Relaxed structures from a DFT study of the reaction N2H4(g) + H* → N2H3* + H2(g) (exchange with a surface group; the molecule's H atom bonds to the surface group's H atom, and the rest of the molecule stays on the surface) at a surface Ga atom on otherwise clean GaN(10-10)

They can include metastable forms and reference structures, such as a clean host or a free molecule. Learned potentials proposed many of the starting structures, and made any amorphous part.

A slab (Ga48H18N48), relaxed in r2SCAN+rVV10 with the first 48 atoms held:
114
Lattice="12.7076 0 0 0 10.3482 0 0 0 25" pbc="T T F"
H 0 4.658 6
H 3.177 4.658 6
H 6.354 4.658 6
H 9.531 4.658 6
H 0 9.832 6
H 3.177 9.832 6
H 6.354 9.832 6
H 9.531 9.832 6
H 0 2.281 6.529
H 3.177 2.281 6.529
H 6.354 2.281 6.529
H 9.531 2.281 6.529
H 0 7.455 6.529
H 3.177 7.455 6.529
H 6.354 7.455 6.529
H 9.531 7.455 6.529
Ga 0 0 7.483
Ga 3.177 0 7.483
Ga 6.354 0 7.483
Ga 9.531 0 7.483
N 0 1.949 7.483
N 3.177 1.949 7.483
N 6.354 1.949 7.483
N 9.531 1.949 7.483
Ga 0 5.174 7.483
Ga 3.177 5.174 7.483
Ga 6.354 5.174 7.483
Ga 9.531 5.174 7.483
N 0 7.123 7.483
N 3.177 7.123 7.483
N 6.354 7.123 7.483
N 9.531 7.123 7.483
Ga 1.589 2.587 8.4
Ga 4.765 2.587 8.4
Ga 7.942 2.587 8.4
Ga 11.119 2.587 8.4
N 1.589 4.536 8.4
N 4.765 4.536 8.4
N 7.942 4.536 8.4
N 11.119 4.536 8.4
Ga 1.589 7.761 8.4
Ga 4.765 7.761 8.4
Ga 7.942 7.761 8.4
Ga 11.119 7.761 8.4
N 1.589 9.71 8.4
N 4.765 9.71 8.4
N 7.942 9.71 8.4
N 11.119 9.71 8.4
N 1.598 1.932 10.224
N 4.765 1.922 10.213
N 7.933 1.931 10.224
N 11.119 1.926 10.222
Ga 1.588 5.128 10.244
Ga 4.765 5.139 10.232
Ga 7.943 5.128 10.243
Ga 11.119 5.131 10.249
N 1.589 7.094 10.221
N 4.765 7.1 10.221
N 7.942 7.094 10.221
N 11.119 7.096 10.221
Ga 1.588 10.316 10.243
Ga 4.765 10.31 10.244
Ga 7.943 10.316 10.243
Ga 11.119 10.308 10.245
Ga 0.005 2.584 11.108
Ga 3.202 2.569 11.143
Ga 6.329 2.569 11.142
Ga 9.525 2.584 11.108
Ga 0 7.761 11.107
Ga 3.174 7.771 11.099
Ga 6.357 7.771 11.099
Ga 9.531 7.761 11.107
N 0.003 4.522 11.168
N 3.19 4.516 11.159
N 6.341 4.516 11.16
N 9.528 4.522 11.168
N 0.001 9.697 11.161
N 3.174 9.7 11.158
N 6.356 9.7 11.158
N 9.53 9.697 11.161
N 0.001 1.906 13
N 3.202 1.929 12.997
N 6.329 1.929 12.997
N 9.53 1.907 13
Ga 3.142 5.123 13.022
Ga 6.389 5.123 13.022
N 0.002 7.076 12.999
N 3.176 7.068 12.992
N 6.355 7.068 12.992
N 9.529 7.076 12.998
Ga 0.002 5.129 13.096
Ga 9.529 5.129 13.094
Ga 0 10.308 13.086
Ga 3.173 10.333 13.081
Ga 6.358 10.333 13.081
Ga 9.531 10.308 13.086
Ga 1.605 2.71 13.63
Ga 7.926 2.71 13.63
Ga 11.119 2.723 13.637
Ga 1.591 7.904 13.631
Ga 4.765 7.913 13.597
Ga 7.94 7.904 13.63
Ga 11.119 7.898 13.635
N 1.597 4.509 13.896
N 4.765 4.495 13.863
N 7.934 4.509 13.896
N 11.119 4.515 13.898
N 1.591 9.692 13.885
N 4.765 9.69 13.857
N 7.94 9.692 13.885
N 11.119 9.688 13.888
Ga 4.766 2.521 14.036
H 4.765 4.817 14.831
H 4.765 2.121 15.529

A slab (Ga48H22N50), relaxed in r2SCAN+rVV10 with the first 48 atoms held:
120
Lattice="12.7076 0 0 0 10.3482 0 0 0 25" pbc="T T F"
H 0 4.658 6
H 3.177 4.658 6
H 6.354 4.658 6
H 9.531 4.658 6
H 0 9.832 6
H 3.177 9.832 6
H 6.354 9.832 6
H 9.531 9.832 6
H 0 2.281 6.529
H 3.177 2.281 6.529
H 6.354 2.281 6.529
H 9.531 2.281 6.529
H 0 7.455 6.529
H 3.177 7.455 6.529
H 6.354 7.455 6.529
H 9.531 7.455 6.529
Ga 0 0 7.483
Ga 3.177 0 7.483
Ga 6.354 0 7.483
Ga 9.531 0 7.483
N 0 1.949 7.483
N 3.177 1.949 7.483
N 6.354 1.949 7.483
N 9.531 1.949 7.483
Ga 0 5.174 7.483
Ga 3.177 5.174 7.483
Ga 6.354 5.174 7.483
Ga 9.531 5.174 7.483
N 0 7.123 7.483
N 3.177 7.123 7.483
N 6.354 7.123 7.483
N 9.531 7.123 7.483
Ga 1.589 2.587 8.4
Ga 4.765 2.587 8.4
Ga 7.942 2.587 8.4
Ga 11.119 2.587 8.4
N 1.589 4.536 8.4
N 4.765 4.536 8.4
N 7.942 4.536 8.4
N 11.119 4.536 8.4
Ga 1.589 7.761 8.4
Ga 4.765 7.761 8.4
Ga 7.942 7.761 8.4
Ga 11.119 7.761 8.4
N 1.589 9.71 8.4
N 4.765 9.71 8.4
N 7.942 9.71 8.4
N 11.119 9.71 8.4
N 1.603 1.933 10.209
N 4.756 1.926 10.224
N 7.942 1.936 10.237
N 11.113 1.927 10.208
Ga 1.59 5.124 10.242
Ga 4.762 5.132 10.237
Ga 7.947 5.121 10.248
Ga 11.117 5.127 10.248
N 1.596 7.091 10.216
N 4.765 7.1 10.223
N 7.943 7.093 10.223
N 11.112 7.093 10.217
Ga 1.595 10.327 10.23
Ga 4.764 10.317 10.248
Ga 7.945 10.322 10.248
Ga 11.112 10.319 10.232
Ga 0.005 2.599 11.09
Ga 6.329 2.566 11.147
Ga 9.548 2.582 11.141
Ga 0 7.736 11.089
Ga 3.173 7.767 11.099
Ga 6.357 7.771 11.097
Ga 9.532 7.759 11.108
N 0.001 9.67 11.122
Ga 3.179 2.567 11.173
N 0.003 4.538 11.16
N 3.187 4.516 11.166
N 6.342 4.515 11.162
N 9.531 4.521 11.176
N 3.167 9.701 11.172
N 6.356 9.702 11.168
N 9.538 9.698 11.177
N 0 1.908 12.872
N 3.168 1.938 13.031
N 6.329 1.932 13.013
N 9.56 1.916 13.044
Ga 3.109 5.107 13.031
Ga 6.391 5.122 13.022
N 0.002 7.086 12.992
N 3.164 7.072 12.998
N 6.355 7.071 12.993
N 9.541 7.079 13.006
Ga -0.001 10.321 12.962
Ga 3.171 0 13.083
Ga 0.001 5.114 13.095
Ga 9.561 5.111 13.106
Ga 6.358 10.336 13.094
Ga 9.533 10.324 13.092
Ga 7.939 2.715 13.632
Ga 1.584 7.915 13.624
Ga 4.761 7.912 13.589
Ga 7.944 7.901 13.624
Ga 11.127 7.909 13.629
Ga 1.535 2.658 13.773
Ga 11.194 2.67 13.783
N 1.583 4.503 13.923
N 4.76 4.505 13.86
N 7.94 4.516 13.899
N 11.134 4.506 13.925
N 1.56 9.717 13.916
N 4.758 9.689 13.873
N 7.947 9.69 13.902
N 11.151 9.714 13.921
Ga 4.748 2.532 14.029
H 4.762 4.828 14.827
H 1.087 0.644 15.27
H 11.671 0.648 15.295
N 0.764 1.615 15.507
N 11.999 1.617 15.521
H 4.737 2.147 15.538
H 1.106 1.877 16.426
H 11.68 1.881 16.448

A slab (Ga48H22N50), relaxed in r2SCAN+rVV10 with the first 48 atoms held:
120
Lattice="12.7076 0 0 0 10.3482 0 0 0 25" pbc="T T F"
H 0 4.658 6
H 3.177 4.658 6
H 6.354 4.658 6
H 9.531 4.658 6
H 0 9.832 6
H 3.177 9.832 6
H 6.354 9.832 6
H 9.531 9.832 6
H 0 2.281 6.529
H 3.177 2.281 6.529
H 6.354 2.281 6.529
H 9.531 2.281 6.529
H 0 7.455 6.529
H 3.177 7.455 6.529
H 6.354 7.455 6.529
H 9.531 7.455 6.529
Ga 0 0 7.483
Ga 3.177 0 7.483
Ga 6.354 0 7.483
Ga 9.531 0 7.483
N 0 1.949 7.483
N 3.177 1.949 7.483
N 6.354 1.949 7.483
N 9.531 1.949 7.483
Ga 0 5.174 7.483
Ga 3.177 5.174 7.483
Ga 6.354 5.174 7.483
Ga 9.531 5.174 7.483
N 0 7.123 7.483
N 3.177 7.123 7.483
N 6.354 7.123 7.483
N 9.531 7.123 7.483
Ga 1.589 2.587 8.4
Ga 4.765 2.587 8.4
Ga 7.942 2.587 8.4
Ga 11.119 2.587 8.4
N 1.589 4.536 8.4
N 4.765 4.536 8.4
N 7.942 4.536 8.4
N 11.119 4.536 8.4
Ga 1.589 7.761 8.4
Ga 4.765 7.761 8.4
Ga 7.942 7.761 8.4
Ga 11.119 7.761 8.4
N 1.589 9.71 8.4
N 4.765 9.71 8.4
N 7.942 9.71 8.4
N 11.119 9.71 8.4
N 1.597 1.931 10.227
N 4.767 1.922 10.215
N 7.926 1.929 10.221
N 11.126 1.923 10.218
Ga 1.585 5.134 10.246
Ga 4.768 5.144 10.237
Ga 7.935 5.139 10.231
Ga 11.126 5.142 10.235
N 1.58 7.098 10.232
N 4.775 7.104 10.232
N 7.936 7.095 10.207
N 11.125 7.098 10.207
Ga 1.584 10.31 10.248
Ga 4.769 10.305 10.248
Ga 7.94 10.312 10.242
Ga 11.122 10.304 10.244
Ga 0.005 2.581 11.108
Ga 3.202 2.569 11.141
Ga 6.33 2.567 11.145
Ga 9.525 2.558 11.091
N 9.528 4.496 11.128
Ga 3.174 7.769 11.102
Ga 6.379 7.769 11.132
Ga 9.531 7.777 11.09
Ga 12.686 7.759 11.139
N 3.188 4.517 11.165
N 6.349 4.518 11.175
N 12.702 4.523 11.182
N 3.175 9.7 11.161
N 6.359 9.7 11.166
N 9.53 9.713 11.152
N 12.706 9.697 11.169
N 9.531 7.078 12.871
N 3.202 1.929 13
N 6.341 1.931 13.006
N 9.531 1.916 12.993
N 12.697 1.911 13.007
Ga 3.138 5.129 13.026
Ga 6.392 5.141 13.029
Ga 9.531 5.143 12.969
N 3.176 7.073 13.001
N 6.385 7.078 13.035
N 12.681 7.085 13.038
Ga 0 5.145 13.097
Ga 3.173 10.329 13.081
Ga 6.389 10.314 13.093
Ga 9.532 10.292 13.086
Ga 12.676 10.291 13.097
Ga 1.602 2.708 13.624
Ga 7.934 2.719 13.626
Ga 11.112 2.734 13.631
Ga 1.578 7.909 13.628
Ga 4.778 7.916 13.598
Ga 11.051 7.848 13.777
Ga 8.014 7.852 13.775
N 1.59 4.508 13.909
N 4.768 4.495 13.866
N 7.965 4.534 13.924
N 11.088 4.54 13.929
N 1.585 9.699 13.887
N 4.771 9.696 13.859
N 7.955 9.683 13.911
N 11.105 9.682 13.915
Ga 4.769 2.516 14.029
H 4.755 4.815 14.834
H 8.479 5.827 15.294
H 10.603 5.82 15.274
H 4.771 2.136 15.533
N 8.808 6.797 15.519
N 10.28 6.792 15.511
H 8.486 7.067 16.442
H 10.615 7.053 16.433

A slab (Ga48H22N50), relaxed in r2SCAN+rVV10 with the first 48 atoms held:
120
Lattice="12.7076 0 0 0 10.3482 0 0 0 25" pbc="T T F"
H 0 4.658 6
H 3.177 4.658 6
H 6.354 4.658 6
H 9.531 4.658 6
H 0 9.832 6
H 3.177 9.832 6
H 6.354 9.832 6
H 9.531 9.832 6
H 0 2.281 6.529
H 3.177 2.281 6.529
H 6.354 2.281 6.529
H 9.531 2.281 6.529
H 0 7.455 6.529
H 3.177 7.455 6.529
H 6.354 7.455 6.529
H 9.531 7.455 6.529
Ga 0 0 7.483
Ga 3.177 0 7.483
Ga 6.354 0 7.483
Ga 9.531 0 7.483
N 0 1.949 7.483
N 3.177 1.949 7.483
N 6.354 1.949 7.483
N 9.531 1.949 7.483
Ga 0 5.174 7.483
Ga 3.177 5.174 7.483
Ga 6.354 5.174 7.483
Ga 9.531 5.174 7.483
N 0 7.123 7.483
N 3.177 7.123 7.483
N 6.354 7.123 7.483
N 9.531 7.123 7.483
Ga 1.589 2.587 8.4
Ga 4.765 2.587 8.4
Ga 7.942 2.587 8.4
Ga 11.119 2.587 8.4
N 1.589 4.536 8.4
N 4.765 4.536 8.4
N 7.942 4.536 8.4
N 11.119 4.536 8.4
Ga 1.589 7.761 8.4
Ga 4.765 7.761 8.4
Ga 7.942 7.761 8.4
Ga 11.119 7.761 8.4
N 1.589 9.71 8.4
N 4.765 9.71 8.4
N 7.942 9.71 8.4
N 11.119 9.71 8.4
N 1.598 1.93 10.226
N 4.761 1.92 10.211
N 7.936 1.93 10.221
N 11.117 1.926 10.224
Ga 1.586 5.132 10.244
Ga 4.762 5.144 10.227
Ga 7.945 5.136 10.235
N 1.597 7.096 10.228
N 4.764 7.1 10.21
N 7.949 7.095 10.209
N 11.116 7.1 10.226
Ga 1.592 10.312 10.248
Ga 4.765 10.308 10.243
Ga 7.943 10.314 10.242
Ga 11.116 10.305 10.249
Ga 11.116 5.136 10.252
Ga 0.005 2.584 11.105
Ga 3.201 2.567 11.143
Ga 6.329 2.558 11.132
Ga 9.522 2.582 11.108
N 6.344 4.501 11.138
Ga 0.003 7.76 11.106
Ga 3.192 7.767 11.119
Ga 6.361 7.775 11.09
Ga 9.519 7.762 11.123
N 0 4.523 11.175
N 3.189 4.517 11.161
N 9.52 4.522 11.18
N 0.001 9.697 11.165
N 3.178 9.698 11.166
N 6.356 9.708 11.152
N 9.527 9.7 11.17
N 6.37 7.075 12.898
N 3.205 1.923 13.002
N 6.331 1.933 12.994
N 9.517 1.918 13.008
N 12.706 1.909 13
Ga 3.135 5.132 13.02
Ga 6.379 5.143 12.964
N 0.01 7.08 13.002
N 3.201 7.073 13.022
N 9.527 7.084 13.009
Ga 9.527 5.142 13.094
Ga 12.705 5.132 13.101
Ga 0 10.308 13.088
Ga 3.198 10.316 13.092
Ga 6.363 10.32 13.074
Ga 9.501 10.304 13.097
Ga 1.607 2.708 13.623
Ga 7.915 2.73 13.629
Ga 11.115 2.726 13.63
Ga 1.605 7.907 13.63
Ga 11.121 7.907 13.621
Ga 4.826 7.866 13.683
Ga 7.927 7.863 13.739
N 4.771 4.501 13.845
N 1.595 4.507 13.904
N 7.908 4.542 13.938
N 11.11 4.518 13.915
N 1.596 9.696 13.892
N 4.78 9.677 13.887
N 7.926 9.693 13.918
N 11.112 9.698 13.892
Ga 4.769 2.526 14.02
H 4.768 4.83 14.81
H 7.352 5.973 15.324
H 4.784 2.163 15.531
N 7.347 6.984 15.565
N 6.005 7.478 15.782
H 6.066 8.497 15.862
H 7.938 7.143 16.378
H 5.62 7.107 16.646

A slab (Ga48H20N50), relaxed in r2SCAN+rVV10 with the first 48 atoms held:
118
Lattice="12.7076 0 0 0 10.3482 0 0 0 25" pbc="T T F"
H 0 4.658 6
H 3.177 4.658 6
H 6.354 4.658 6
H 9.531 4.658 6
H 0 9.832 6
H 3.177 9.832 6
H 6.354 9.832 6
H 9.531 9.832 6
H 0 2.281 6.529
H 3.177 2.281 6.529
H 6.354 2.281 6.529
H 9.531 2.281 6.529
H 0 7.455 6.529
H 3.177 7.455 6.529
H 6.354 7.455 6.529
H 9.531 7.455 6.529
Ga 0 0 7.483
Ga 3.177 0 7.483
Ga 6.354 0 7.483
Ga 9.531 0 7.483
N 0 1.949 7.483
N 3.177 1.949 7.483
N 6.354 1.949 7.483
N 9.531 1.949 7.483
Ga 0 5.174 7.483
Ga 3.177 5.174 7.483
Ga 6.354 5.174 7.483
Ga 9.531 5.174 7.483
N 0 7.123 7.483
N 3.177 7.123 7.483
N 6.354 7.123 7.483
N 9.531 7.123 7.483
Ga 1.589 2.587 8.4
Ga 4.765 2.587 8.4
Ga 7.942 2.587 8.4
Ga 11.119 2.587 8.4
N 1.589 4.536 8.4
N 4.765 4.536 8.4
N 7.942 4.536 8.4
N 11.119 4.536 8.4
Ga 1.589 7.761 8.4
Ga 4.765 7.761 8.4
Ga 7.942 7.761 8.4
Ga 11.119 7.761 8.4
N 1.589 9.71 8.4
N 4.765 9.71 8.4
N 7.942 9.71 8.4
N 11.119 9.71 8.4
N 1.581 1.926 10.204
N 4.77 1.924 10.204
N 7.929 1.933 10.236
N 11.13 1.93 10.235
Ga 1.58 5.129 10.241
Ga 4.767 5.138 10.231
Ga 7.943 5.125 10.247
N 1.584 7.093 10.217
N 4.773 7.098 10.218
N 7.942 7.094 10.223
N 11.121 7.095 10.222
Ga 1.582 10.318 10.237
Ga 4.767 10.316 10.237
Ga 7.945 10.316 10.247
Ga 11.124 5.125 10.253
Ga 11.124 10.314 10.25
Ga 3.176 2.583 11.097
Ga 9.531 2.583 11.114
N 3.188 4.528 11.145
Ga 0 7.761 11.11
Ga 3.174 7.754 11.088
Ga 6.357 7.771 11.1
Ga 9.533 7.761 11.106
N 3.174 9.681 11.134
Ga 0.027 2.58 11.153
Ga 6.321 2.567 11.153
N 0.004 4.52 11.173
N 6.34 4.514 11.17
N 9.528 4.522 11.171
N 0.005 9.699 11.175
N 6.354 9.704 11.167
N 9.532 9.697 11.168
N 3.167 1.918 12.867
N 9.529 1.909 13.012
Ga 3.116 5.117 13.014
Ga 6.382 5.124 13.033
N 0.009 7.075 13.001
N 3.179 7.071 12.984
N 6.35 7.072 12.999
N 9.532 7.077 12.999
Ga 3.174 10.335 13.009
N 0.036 1.916 13.051
N 6.31 1.925 13.052
Ga 0.029 5.111 13.103
Ga 9.537 5.128 13.096
Ga 0.008 10.322 13.1
Ga 6.356 10.325 13.09
Ga 9.536 10.309 13.094
Ga 7.927 2.717 13.644
Ga 11.136 2.721 13.643
Ga 1.596 7.906 13.628
Ga 4.758 7.922 13.593
Ga 7.943 7.901 13.629
Ga 11.127 7.896 13.632
Ga 1.67 2.657 13.841
Ga 4.66 2.518 13.918
N 1.607 4.511 13.916
N 4.756 4.478 13.857
N 7.934 4.517 13.902
N 11.125 4.515 13.898
N 1.614 9.701 13.91
N 4.749 9.704 13.873
N 7.94 9.69 13.896
N 11.126 9.687 13.901
H 4.726 4.756 14.839
H 2.286 0.831 15.474
N 2.491 1.836 15.572
N 3.937 2.097 15.663
H 4.346 1.25 16.046
H 2.068 2.171 16.433
